Relaxed crystal structures

HgSnS (Cmme), relaxed in r2SCAN+rVV10:
{"group": "Cmme", "cell": {"a": 5.729, "b": 5.843, "c": 8.939}, "sites": [["Hg", "4c", 0, 0, 0], ["Sn", "4g", 0, 0.25, 0.3401], ["S", "4g", 0, 0.25, 0.6313]]}

HgGeSe (Cmme), relaxed in r2SCAN+rVV10:
{"group": "Cmme", "cell": {"a": 5.667, "b": 5.745, "c": 8.73}, "sites": [["Hg", "4c", 0, 0, 0], ["Ge", "4g", 0, 0.25, 0.3514], ["Se", "4g", 0, 0.25, 0.6426]]}

PbHgSe (Cmme), relaxed in r2SCAN+rVV10:
{"group": "Cmme", "cell": {"a": 6.065, "b": 6.13, "c": 9.071}, "sites": [["Hg", "4c", 0, 0, 0], ["Pb", "4g", 0, 0.25, 0.3371], ["Se", "4g", 0, 0.25, 0.6541]]}

CdSnSe (Cmme), relaxed in r2SCAN+rVV10:
{"group": "Cmme", "cell": {"a": 5.868, "b": 5.974, "c": 8.764}, "sites": [["Cd", "4c", 0, 0, 0], ["Sn", "4g", 0, 0.25, 0.3295], ["Se", "4g", 0, 0.25, 0.6527]]}

PbHgS (Cmme), relaxed in r2SCAN+rVV10:
{"group": "Cmme", "cell": {"a": 5.889, "b": 5.967, "c": 8.998}, "sites": [["Hg", "4c", 0, 0, 0], ["Pb", "4g", 0, 0.25, 0.3409], ["S", "4g", 0, 0.25, 0.6452]]}

PbHgSe (Cmme), relaxed in LDA:
{"group": "Cmme", "cell": {"a": 5.939, "b": 6.025, "c": 8.756}, "sites": [["Hg", "4c", 0, 0, 0], ["Pb", "4g", 0, 0.25, 0.332], ["Se", "4g", 0, 0.25, 0.6612]]}
